Relaxed structures: Nb2Ni2GeSi

Films of Nb2Ni2GeSi with (010) faces were cut to different thicknesses. Each has the bulk's composition, and bare surfaces. Indices refer to the conventional cell of the ordered crystal (Pmc21). The in-plane lattice was held at the bulk's, and all atoms relaxed.

Nb2Ni2GeSi (Pmc21), relaxed in r2SCAN+rVV10:
{"group": "Pmc2_1", "cell": {"a": 3.7, "b": 7.099, "c": 6.244}, "sites": [["Ge", "2a", 0, 0.3674, 0.2637], ["Nb", "2a", 0, 0.0722, 0.9993], ["Nb", "2b", 0.5, 0.4242, 0.9629], ["Ni", "2a", 0, 0.3113, 0.6397], ["Ni", "2b", 0.5, 0.1744, 0.3305], ["Si", "2b", 0.5, 0.1338, 0.7012]]}

The (010) surface of Nb2Ni2GeSi (Pmc21), 7.1 Å film, relaxed in r2SCAN:
12
Lattice="6.2602 0 0 0 3.7076 0 0 0 19.021" pbc="T T F"
Ge 4.865 0 6.595
Nb 2.862 1.854 6.701
Ni 0.761 0 7.459
Ni 5.227 1.854 8.164
Si 1.238 1.854 8.685
Nb 3.185 0 8.833
Nb 0.055 0 10.188
Si 4.368 1.854 10.336
Ni 2.097 1.854 10.857
Ni 3.891 0 11.562
Nb 5.992 1.854 12.32
Ge 1.735 0 12.426

The (010) surface of Nb2Ni2GeSi (Pmc21), 7.1 Å film, relaxed in PBEsol:
12
Lattice="6.2175 0 0 0 3.6998 0 0 0 19.021" pbc="T T F"
Ge 4.825 0 6.605
Nb 2.834 1.85 6.72
Ni 0.774 0 7.453
Ni 5.185 1.85 8.161
Si 1.23 1.85 8.697
Nb 3.166 0 8.843
Nb 0.057 0 10.178
Si 4.339 1.85 10.324
Ni 2.076 1.85 10.86
Ni 3.883 0 11.568
Nb 5.943 1.85 12.301
Ge 1.716 0 12.416

The (010) surface of Nb2Ni2GeSi (Pmc21), 7.1 Å film, relaxed in r2SCAN+rVV10:
12
Lattice="6.2441 0 0 0 3.7 0 0 0 19.021" pbc="T T F"
Ge 4.851 0 6.598
Nb 2.848 1.85 6.699
Ni 0.762 0 7.457
Ni 5.214 1.85 8.166
Si 1.236 1.85 8.687
Nb 3.178 0 8.837
Nb 0.056 0 10.184
Si 4.359 1.85 10.334
Ni 2.092 1.85 10.855
Ni 3.885 0 11.564
Nb 5.971 1.85 12.322
Ge 1.729 0 12.423

The (010) surface of Nb2Ni2GeSi (Pmc21), 14.2 Å film, relaxed in r2SCAN:
24
Lattice="6.2602 0 0 0 3.7076 0 0 0 26.1064" pbc="T T F"
Ge 4.862 0 6.575
Nb 2.879 1.854 6.672
Ni 0.771 0 7.397
Ni 5.227 1.854 8.159
Si 1.251 1.854 8.616
Nb 3.209 0 8.82
Nb 6.258 0 10.021
Si 4.4 1.854 10.382
Ni 2.105 1.854 10.769
Ni 3.959 0 11.661
Ge 1.622 0 12.142
Nb 5.992 1.854 12.494
Nb 2.862 1.854 13.612
Ge 4.753 0 13.964
Ni 0.829 0 14.445
Ni 5.235 1.854 15.337
Si 1.27 1.854 15.724
Nb 3.128 0 16.085
Nb 0.079 0 17.286
Si 4.381 1.854 17.491
Ni 2.097 1.854 17.947
Ni 3.902 0 18.71
Nb 6.01 1.854 19.435
Ge 1.732 0 19.531

The (010) surface of Nb2Ni2GeSi (Pmc21), 14.2 Å film, relaxed in PBEsol:
24
Lattice="6.2175 0 0 0 3.6998 0 0 0 26.1064" pbc="T T F"
Ge 4.825 0 6.602
Nb 2.856 1.85 6.706
Ni 0.782 0 7.413
Ni 5.183 1.85 8.176
Si 1.243 1.85 8.643
Nb 3.189 0 8.847
Nb 6.216 0 10.031
Si 4.375 1.85 10.393
Ni 2.087 1.85 10.788
Ni 3.935 0 11.67
Ge 1.604 0 12.148
Nb 5.95 1.85 12.503
Nb 2.842 1.85 13.603
Ge 4.713 0 13.959
Ni 0.826 0 14.437
Ni 5.196 1.85 15.318
Si 1.266 1.85 15.713
Nb 3.107 0 16.076
Nb 0.08 0 17.259
Si 4.352 1.85 17.463
Ni 2.074 1.85 17.93
Ni 3.891 0 18.694
Nb 5.965 1.85 19.4
Ge 1.716 0 19.505

The (010) surface of Nb2Ni2GeSi (Pmc21), 14.2 Å film, relaxed in r2SCAN+rVV10:
24
Lattice="6.2441 0 0 0 3.7 0 0 0 26.1064" pbc="T T F"
Ge 4.847 0 6.587
Nb 2.865 1.85 6.677
Ni 0.772 0 7.404
Ni 5.211 1.85 8.171
Si 1.248 1.85 8.626
Nb 3.2 0 8.835
Nb 6.243 0 10.028
Si 4.389 1.85 10.39
Ni 2.1 1.85 10.776
Ni 3.951 0 11.668
Ge 1.62 0 12.144
Nb 5.98 1.85 12.498
Nb 2.858 1.85 13.609
Ge 4.742 0 13.963
Ni 0.829 0 14.439
Ni 5.222 1.85 15.331
Si 1.267 1.85 15.717
Nb 3.121 0 16.079
Nb 0.078 0 17.272
Si 4.37 1.85 17.48
Ni 2.089 1.85 17.936
Ni 3.894 0 18.703
Nb 5.987 1.85 19.429
Ge 1.725 0 19.519

The (010) surface of Nb2Ni2GeSi (Pmc21), 21.3 Å film, relaxed in r2SCAN:
36
Lattice="6.2602 0 0 0 3.7076 0 0 0 33.1918" pbc="T T F"
Ge 4.87 0 6.558
Nb 2.889 1.854 6.653
Ni 0.781 0 7.377
Ni 5.233 1.854 8.144
Si 1.258 1.854 8.595
Nb 3.216 0 8.804
Nb 0.004 0 10.001
Si 4.408 1.854 10.367
Ni 2.112 1.854 10.747
Ni 3.971 0 11.647
Ge 1.631 0 12.113
Nb 5.997 1.854 12.481
Nb 2.88 1.854 13.584
Ge 4.762 0 13.963
Ni 0.851 0 14.39
Ni 5.189 1.854 15.346
Si 1.246 1.854 15.652
Nb 3.115 0 16.074
Nb 6.245 0 17.118
Si 4.376 1.854 17.539
Ni 2.059 1.854 17.846
Ni 3.981 0 18.802
Ge 1.632 0 19.229
Nb 6.01 1.854 19.608
Nb 2.867 1.854 20.711
Ge 4.761 0 21.079
Ni 0.841 0 21.545
Ni 5.242 1.854 22.445
Si 1.278 1.854 22.825
Nb 3.134 0 23.191
Nb 0.086 0 24.387
Si 4.388 1.854 24.597
Ni 2.103 1.854 25.048
Ni 3.911 0 25.815
Nb 6.019 1.854 26.539
Ge 1.74 0 26.633

The (010) surface of Nb2Ni2GeSi (Pmc21), 21.3 Å film, relaxed in PBEsol:
36
Lattice="6.2175 0 0 0 3.6998 0 0 0 33.1918" pbc="T T F"
Ge 4.833 0 6.602
Nb 2.866 1.85 6.705
Ni 0.791 0 7.409
Ni 5.189 1.85 8.178
Si 1.25 1.85 8.639
Nb 3.195 0 8.848
Nb 0.005 0 10.026
Si 4.383 1.85 10.395
Ni 2.094 1.85 10.782
Ni 3.947 0 11.672
Ge 1.613 0 12.134
Nb 5.955 1.85 12.507
Nb 2.859 1.85 13.591
Ge 4.721 0 13.973
Ni 0.846 0 14.401
Ni 5.152 1.85 15.343
Si 1.245 1.85 15.659
Nb 3.097 0 16.081
Nb 6.206 0 17.111
Si 4.354 1.85 17.533
Ni 2.043 1.85 17.849
Ni 3.954 0 18.791
Ge 1.613 0 19.219
Nb 5.967 1.85 19.601
Nb 2.847 1.85 20.685
Ge 4.722 0 21.058
Ni 0.838 0 21.519
Ni 5.203 1.85 22.409
Si 1.274 1.85 22.797
Nb 3.113 0 23.166
Nb 0.087 0 24.344
Si 4.358 1.85 24.552
Ni 2.081 1.85 25.014
Ni 3.9 0 25.783
Nb 5.974 1.85 26.487
Ge 1.724 0 26.589

The (010) surface of Nb2Ni2GeSi (Pmc21), 21.3 Å film, relaxed in r2SCAN+rVV10:
36
Lattice="6.2441 0 0 0 3.7 0 0 0 33.1918" pbc="T T F"
Ge 4.855 0 6.58
Nb 2.874 1.85 6.668
Ni 0.78 0 7.393
Ni 5.217 1.85 8.165
Si 1.255 1.85 8.615
Nb 3.206 0 8.828
Nb 0.004 0 10.016
Si 4.396 1.85 10.384
Ni 2.107 1.85 10.763
Ni 3.962 0 11.662
Ge 1.628 0 12.123
Nb 5.984 1.85 12.494
Nb 2.875 1.85 13.589
Ge 4.751 0 13.97
Ni 0.849 0 14.394
Ni 5.176 1.85 15.348
Si 1.244 1.85 15.654
Nb 3.107 0 16.077
Nb 6.229 0 17.115
Si 4.366 1.85 17.538
Ni 2.054 1.85 17.844
Ni 3.972 0 18.798
Ge 1.629 0 19.222
Nb 5.997 1.85 19.602
Nb 2.862 1.85 20.698
Ge 4.75 0 21.069
Ni 0.84 0 21.53
Ni 5.229 1.85 22.429
Si 1.274 1.85 22.808
Nb 3.127 0 23.175
Nb 0.084 0 24.364
Si 4.377 1.85 24.577
Ni 2.095 1.85 25.027
Ni 3.902 0 25.799
Nb 5.996 1.85 26.524
Ge 1.733 0 26.612
